Relaxed surfaces of BP (F-43m)

Miller indices refer to the conventional cell with roughly a = 4.5 Å. A slab's termination, or an adsorbate's site, needn't be the most stable one. Unless it was free, the lattice is the bulk crystal's, which may come from another functional.

A (110) slab (24 B and 24 P atoms), relaxed in HSE06+D4 with the first 24 atoms held:
48
Lattice="6.4163 4.537 0 -6.4163 4.537 0 0 0 21.6604" pbc="T T F"
P -1.604 1.142 5.439
P 1.604 1.142 5.439
P -1.604 5.679 5.439
P 1.604 5.679 5.439
B 0 0.204 5.915
B -3.208 4.741 5.915
B 0 4.741 5.915
B 3.208 4.741 5.915
B -1.604 2.225 7.162
B 1.604 2.225 7.162
P -3.208 3.327 7.172
P 0 3.327 7.172
P 3.208 3.327 7.172
B -1.604 6.762 7.162
B 1.604 6.762 7.162
P 0 7.864 7.172
B -3.208 4.493 8.789
B 0 4.493 8.789
B 3.208 4.493 8.789
P -4.812 5.622 8.768
P -1.604 5.622 8.768
P 1.604 5.622 8.768
P 4.812 5.622 8.768
B 0 9.03 8.789
B -1.604 2.227 10.351
B 1.604 2.227 10.351
P -3.208 3.35 10.367
P 0 3.35 10.367
P 3.208 3.35 10.367
B -1.604 6.764 10.351
B 1.604 6.764 10.351
P 0 7.887 10.367
P -4.812 5.586 11.938
P -1.604 5.586 11.938
P 1.604 5.586 11.938
P 4.812 5.586 11.938
B -3.208 4.49 11.953
B 0 4.49 11.953
B 3.208 4.49 11.953
B 0 9.027 11.953
B -1.604 2.467 13.177
B 1.604 2.467 13.177
B -1.604 7.004 13.177
B 1.604 7.004 13.177
P -3.208 3.406 13.651
P 0 3.406 13.651
P 3.208 3.406 13.651
P 0 7.943 13.651

A (110) slab with H added as an adsorbate (24 B, 1 H and 24 P atoms, net moment 1 μB), relaxed in HSE06+D4 with the first 24 atoms held:
49
Lattice="6.4163 4.537 0 -6.4163 4.537 0 0 0 21.6604" pbc="T T F"
P -1.604 1.142 5.439
P 1.604 1.142 5.439
P -1.604 5.679 5.439
P 1.604 5.679 5.439
B 0 0.204 5.915
B -3.208 4.741 5.915
B 0 4.741 5.915
B 3.208 4.741 5.915
B -1.604 2.225 7.162
B 1.604 2.225 7.162
P -3.208 3.327 7.172
P 0 3.327 7.172
P 3.208 3.327 7.172
B -1.604 6.762 7.162
B 1.604 6.762 7.162
P 0 7.864 7.172
B -3.208 4.493 8.789
B 0 4.493 8.789
B 3.208 4.493 8.789
P -4.812 5.622 8.768
P -1.604 5.622 8.768
P 1.604 5.622 8.768
P 4.812 5.622 8.768
B 0 9.03 8.789
P 3.207 3.337 10.35
B -1.597 6.767 10.35
B -1.609 2.226 10.353
B 1.6 2.217 10.356
P -0.001 3.342 10.362
P -3.212 3.355 10.372
B 1.604 6.763 10.355
P 0.007 7.894 10.373
B -3.225 4.514 11.949
B 3.206 4.489 11.936
P -1.591 5.568 11.922
P 1.591 5.568 11.938
P 4.815 5.587 11.95
B -0.005 4.455 11.957
P -4.811 5.644 11.951
B 0.008 9.041 11.96
B -1.608 2.482 13.187
B -1.535 6.975 13.182
B 1.612 6.998 13.162
P 3.192 3.255 13.429
B 1.552 2.219 13.556
P -3.219 3.414 13.629
P -0.012 3.403 13.644
P 0.026 7.944 13.66
H 1.611 1.51 14.519
